Relaxed structures: Pm-3m ScAl3(100) on I4/mmm MoSi2(001)

5 cells of ScAl3(100) on 8 of MoSi2(001), with [02-1] along [110]; the film is strained by −0.8% and −0.8% in the plane and +0.7% along its normal. The learned potential PET-MAD placed the film on the substrate, for up to three pairs of terminations. DFT then relaxed up to 6 Å on each side of the interface, with the rest of the substrate held and the rest of the film rigid, and the same atoms of each slab alone.

The interface (45 Al, 24 Mo, 15 Sc and 48 Si atoms), relaxed in r2SCAN+rVV10:
132
Lattice="6.3958 6.3958 0 -6.3958 6.3958 0 0 0 35.84" pbc="T T F"
Si -1.597 1.596 6.624
Si -4.794 4.794 6.624
Si -1.596 4.794 6.624
Si 1.601 4.794 6.624
Si -4.794 7.992 6.624
Si -1.596 7.992 6.624
Si 1.601 7.992 6.624
Si -1.596 11.19 6.624
Mo 0 3.196 7.864
Mo -3.198 6.394 7.864
Mo 0 6.394 7.864
Mo 3.198 6.394 7.864
Mo -3.198 9.592 7.864
Mo 0 9.592 7.864
Mo 3.198 9.592 7.864
Mo 0 12.79 7.864
Si -1.598 1.598 9.12
Si -4.796 4.796 9.12
Si -1.598 4.795 9.12
Si 1.599 4.796 9.12
Si -4.796 7.993 9.12
Si -1.598 7.993 9.12
Si 1.599 7.993 9.12
Si -1.599 11.191 9.12
Si 0 0 10.424
Si -3.198 3.198 10.424
Si 0 3.198 10.424
Si 3.198 3.198 10.424
Si -3.198 6.396 10.424
Si 0 6.396 10.424
Si 3.198 6.396 10.424
Si 0 9.594 10.424
Mo -1.599 1.599 11.695
Mo 1.599 1.599 11.695
Mo -4.797 4.797 11.695
Mo -1.599 4.797 11.695
Mo 1.599 4.797 11.695
Mo 4.797 4.797 11.695
Mo -1.599 7.995 11.695
Mo 1.599 7.995 11.695
Si -3.202 3.21 12.998
Si 0 3.198 12.991
Si -3.198 6.396 13.008
Si 0.012 6.4 12.997
Si 3.198 6.396 13.008
Si 6.383 6.392 12.997
Si -3.195 9.582 12.997
Si 0 9.594 12.977
Si -4.782 4.83 14.325
Si -1.571 4.843 14.323
Si 1.643 4.769 14.323
Si 4.763 4.814 14.325
Si -4.827 7.951 14.323
Si -1.616 7.962 14.326
Si 1.631 7.98 14.325
Si 4.751 8.025 14.323
Mo -0.001 9.594 15.485
Mo -3.188 3.248 15.568
Mo -0.002 3.199 15.585
Mo 0.048 6.386 15.568
Mo 6.345 6.408 15.568
Mo -3.211 9.546 15.568
Mo -3.2 6.397 15.719
Mo 3.196 6.397 15.719
Si -1.522 1.655 16.867
Si 1.541 1.679 16.868
Si -1.545 4.723 16.867
Si 1.52 4.741 16.868
Si -1.311 7.933 16.866
Si 1.66 8.285 16.864
Si -1.661 10.906 16.863
Si 1.309 11.254 16.862
Al -0.006 9.6 18.617
Sc -0.009 3.202 18.801
Sc -3.674 4.47 18.916
Sc 5.118 5.931 18.915
Sc 1.258 6.868 18.914
Sc -2.736 8.329 18.913
Al 3.726 8.317 19.05
Al 2.648 4.481 19.06
Al -1.289 5.86 19.058
Al -5.124 6.938 19.055
Al -0.654 7.725 20.944
Al 1.864 8.953 20.943
Al -1.882 10.242 20.944
Al 0.636 11.471 20.944
Al -0.623 1.306 20.994
Al 1.887 2.587 20.995
Al -1.905 3.814 20.994
Al 0.605 5.098 20.995
Al -3.207 6.4 20.988
Al 3.189 6.401 20.987
Sc -3.855 4.478 23.03
Al 2.55 4.483 23.035
Al -1.29 5.761 23.035
Sc 5.111 5.751 23.031
Al -5.124 7.038 23.035
Sc 1.267 7.048 23.031
Sc -2.558 8.322 23.032
Al 3.827 8.317 23.036
Al -0.009 9.598 23.023
Sc -0.009 3.202 23.081
Al -0.65 1.284 25.095
Al 1.911 2.562 25.094
Al -1.927 3.841 25.094
Al 0.629 5.121 25.095
Al -3.208 6.4 25.095
Al 3.19 6.399 25.094
Al -0.648 7.679 25.094
Al 1.909 8.959 25.095
Al -1.929 10.238 25.095
Al 0.632 11.516 25.094
Sc -0.011 3.202 27.131
Sc -3.849 4.481 27.131
Sc 5.106 5.76 27.131
Sc 1.268 7.039 27.131
Sc -2.569 8.318 27.131
Al 2.549 4.482 27.193
Al -1.289 5.761 27.193
Al -5.126 7.04 27.193
Al 3.828 8.319 27.193
Al -0.01 9.598 27.193
Al -0.65 1.283 29.247
Al 1.907 2.565 29.248
Al -1.93 3.844 29.248
Al 0.629 5.121 29.247
Al -3.208 6.4 29.247
Al 3.186 6.402 29.248
Al -0.651 7.681 29.248
Al 1.909 8.958 29.247
Al -1.929 10.237 29.247
Al 0.628 11.519 29.248

The strained slab of Pm-3m ScAl3(100) alone (45 Al and 15 Sc atoms), relaxed in r2SCAN+rVV10:
60
Lattice="6.3958 6.3958 0 -6.3958 6.3958 0 0 0 24" pbc="T T F"
Sc -0.01 3.202 6.798
Sc -3.847 4.481 6.798
Sc 5.107 5.76 6.798
Sc 1.27 7.04 6.798
Sc -2.568 8.319 6.798
Al 2.549 4.481 6.907
Al -1.289 5.76 6.907
Al -5.126 7.04 6.907
Al 3.828 8.319 6.907
Al -0.009 9.598 6.907
Al -0.649 1.283 8.867
Al 1.909 2.562 8.867
Al -1.928 3.841 8.867
Al 0.63 5.12 8.867
Al -3.208 6.4 8.867
Al 3.188 6.4 8.867
Al -0.649 7.679 8.867
Al 1.909 8.958 8.867
Al -1.928 10.237 8.867
Al 0.63 11.516 8.867
Sc -0.01 3.201 10.954
Sc -3.847 4.48 10.954
Al 2.549 4.48 10.96
Al -1.289 5.76 10.96
Sc 5.107 5.76 10.954
Al -5.126 7.039 10.96
Sc 1.27 7.039 10.954
Sc -2.568 8.318 10.954
Al 3.828 8.318 10.96
Al -0.01 9.597 10.96
Al -0.65 1.283 13.009
Al 1.91 2.561 13.008
Al -1.927 3.84 13.008
Al 0.629 5.12 13.009
Al -3.208 6.399 13.009
Al 3.189 6.399 13.008
Al -0.648 7.678 13.008
Al 1.908 8.958 13.009
Al -1.929 10.237 13.009
Al 0.631 11.515 13.008
Sc -0.012 3.201 15.045
Sc -3.849 4.48 15.045
Sc 5.105 5.759 15.045
Sc 1.268 7.038 15.045
Sc -2.57 8.317 15.045
Al 2.548 4.481 15.107
Al -1.289 5.76 15.107
Al -5.127 7.039 15.107
Al 3.827 8.318 15.107
Al -0.01 9.597 15.107
Al -0.65 1.282 17.161
Al 1.907 2.563 17.162
Al -1.931 3.843 17.162
Al 0.629 5.12 17.161
Al -3.208 6.399 17.161
Al 3.186 6.401 17.162
Al -0.652 7.68 17.162
Al 1.908 8.957 17.161
Al -1.929 10.236 17.161
Al 0.628 11.518 17.162

The interface (45 Al, 24 Mo, 15 Sc and 48 Si atoms), relaxed in r2SCAN+rVV10:
132
Lattice="6.3958 6.3958 0 -6.3958 6.3958 0 0 0 35.84" pbc="T T F"
Si -1.597 1.596 6.668
Si -4.794 4.794 6.668
Si -1.596 4.794 6.668
Si 1.601 4.794 6.668
Si -4.794 7.992 6.668
Si -1.596 7.992 6.668
Si 1.601 7.992 6.668
Si -1.596 11.19 6.668
Mo 0 3.196 7.908
Mo -3.198 6.394 7.908
Mo 0 6.394 7.908
Mo 3.198 6.394 7.908
Mo -3.198 9.592 7.908
Mo 0 9.592 7.908
Mo 3.198 9.592 7.908
Mo 0 12.79 7.908
Si -1.598 1.598 9.164
Si -4.796 4.796 9.164
Si -1.598 4.795 9.164
Si 1.599 4.796 9.164
Si -4.796 7.993 9.164
Si -1.598 7.993 9.164
Si 1.599 7.993 9.164
Si -1.599 11.191 9.164
Si 0 0 10.468
Si -3.198 3.198 10.468
Si 0 3.198 10.468
Si 3.198 3.198 10.468
Si -3.198 6.396 10.468
Si 0 6.396 10.468
Si 3.198 6.396 10.468
Si 0 9.594 10.468
Mo -1.599 1.599 11.739
Mo 1.599 1.599 11.739
Mo -4.797 4.797 11.739
Mo -1.599 4.797 11.739
Mo 1.599 4.797 11.739
Mo 4.797 4.797 11.739
Mo -1.599 7.995 11.739
Mo 1.599 7.995 11.739
Si -0.002 3.202 13.034
Si -6.393 6.395 13.032
Si -3.201 6.397 13.032
Si -0.005 6.398 13.032
Si 3.203 6.394 13.032
Si -3.193 9.597 13.033
Si -0.006 9.59 13.033
Si 3.199 9.589 13.034
Si -1.577 1.604 14.342
Si 1.608 1.623 14.338
Si -1.621 4.789 14.341
Si 1.593 4.793 14.34
Si 1.604 7.997 14.34
Si 1.589 11.168 14.339
Si -1.606 7.999 14.356
Si -1.591 11.187 14.355
Mo -0.009 3.229 15.613
Mo -3.189 9.595 15.604
Mo -0.012 9.591 15.604
Mo 3.203 9.559 15.614
Mo 0.012 0.03 15.671
Mo -3.205 6.365 15.67
Mo -0.026 6.427 15.658
Mo 3.228 6.364 15.662
Si 1.59 1.619 16.832
Si -1.578 4.837 16.85
Si 1.607 4.858 16.839
Si 1.589 7.931 16.84
Si 1.611 11.173 16.836
Si -1.7 7.945 16.928
Si 4.775 7.953 16.857
Si -1.498 11.241 16.919
Al -0.129 0.498 18.672
Al -3.025 5.937 18.674
Al -1.568 3.214 18.783
Al 3.445 5.835 18.768
Al -0.214 6.994 18.773
Al -1.567 9.609 18.885
Al 0.997 4.475 19.123
Al -4.109 8.44 19.091
Al 2.249 8.367 19.105
Al 0.974 10.801 19.115
Al -0.948 11.547 20.95
Al 0.359 2.582 20.985
Al -3.508 3.857 20.99
Sc -0.985 5.147 20.97
Sc -4.77 6.421 21.044
Al 1.625 6.419 20.978
Al -2.201 7.683 20.95
Sc 4.232 7.688 20.962
Sc 2.944 3.859 21.081
Sc 0.302 8.974 21.082
Al -0.295 0.656 23.05
Al -1.574 3.219 23.037
Al 0.977 4.498 23.053
Al -2.856 5.783 23.052
Al 3.539 5.795 23.056
Al -0.293 7.041 23.057
Al -4.133 8.339 23.068
Al 2.269 8.339 23.052
Al -1.575 9.616 23.082
Al 0.983 10.893 23.068
Al 0.345 2.581 25.116
Al -3.493 3.86 25.116
Sc 2.901 3.86 25.114
Sc -0.936 5.139 25.114
Sc -4.774 6.418 25.114
Al 1.624 6.418 25.116
Al -2.214 7.698 25.116
Sc 4.181 7.697 25.114
Sc 0.343 8.976 25.114
Al -0.934 11.535 25.116
Al -0.293 0.667 27.193
Al -1.574 3.223 27.193
Al 0.986 4.504 27.193
Al -2.852 5.783 27.193
Al 3.542 5.781 27.193
Al -0.295 7.06 27.193
Al -4.133 8.339 27.193
Al 2.265 8.341 27.193
Al -1.572 9.621 27.193
Al 0.984 10.898 27.193
Al 0.345 2.584 29.234
Al -3.493 3.864 29.234
Sc 2.901 3.861 29.212
Sc -0.937 5.14 29.212
Sc -4.774 6.419 29.212
Al 1.624 6.422 29.234
Al -2.214 7.701 29.234
Sc 4.18 7.699 29.212
Sc 0.343 8.978 29.212
Al -0.934 11.539 29.234

The strained slab of Pm-3m ScAl3(100) alone (45 Al and 15 Sc atoms), relaxed in r2SCAN+rVV10:
60
Lattice="6.3958 6.3958 0 -6.3958 6.3958 0 0 0 24" pbc="T T F"
Al -0.301 0.661 6.82
Al -1.581 3.219 6.821
Al 0.978 4.499 6.82
Al -2.86 5.778 6.82
Al 3.536 5.778 6.821
Al -0.301 7.057 6.821
Al -4.139 8.336 6.821
Al 2.257 8.336 6.82
Al -1.581 9.616 6.82
Al 0.978 10.894 6.821
Al 0.338 2.58 8.888
Al -3.499 3.859 8.888
Al 1.617 6.417 8.888
Al -2.22 7.696 8.888
Al -0.941 11.534 8.888
Sc 2.896 3.859 8.968
Sc -0.941 5.138 8.968
Sc -4.779 6.417 8.968
Sc 4.176 7.696 8.968
Sc 0.338 8.976 8.968
Al -0.301 0.661 10.993
Al -1.58 3.219 10.993
Al 0.978 4.498 10.993
Al -2.859 5.778 10.993
Al 3.536 5.777 10.993
Al -0.301 7.057 10.993
Al -4.138 8.336 10.993
Al 2.257 8.336 10.993
Al -1.58 9.615 10.993
Al 0.978 10.894 10.993
Al 0.34 2.58 13.044
Al -3.497 3.859 13.044
Sc 2.897 3.858 13.042
Sc -0.941 5.138 13.042
Sc -4.778 6.417 13.042
Al 1.619 6.417 13.044
Al -2.218 7.697 13.044
Sc 4.176 7.696 13.042
Sc 0.339 8.975 13.042
Al -0.939 11.534 13.044
Al -0.298 0.665 15.121
Al -1.579 3.222 15.121
Al 0.981 4.503 15.121
Al -2.856 5.782 15.121
Al 3.538 5.78 15.121
Al -0.3 7.059 15.121
Al -4.137 8.338 15.121
Al 2.26 8.34 15.121
Al -1.577 9.62 15.121
Al 0.979 10.897 15.121
Sc 2.896 3.86 17.139
Sc -0.941 5.139 17.139
Sc -4.779 6.418 17.139
Sc 4.175 7.697 17.139
Sc 0.338 8.977 17.139
Al 0.34 2.583 17.162
Al -3.497 3.862 17.162
Al 1.619 6.421 17.162
Al -2.218 7.7 17.162
Al -0.939 11.537 17.162
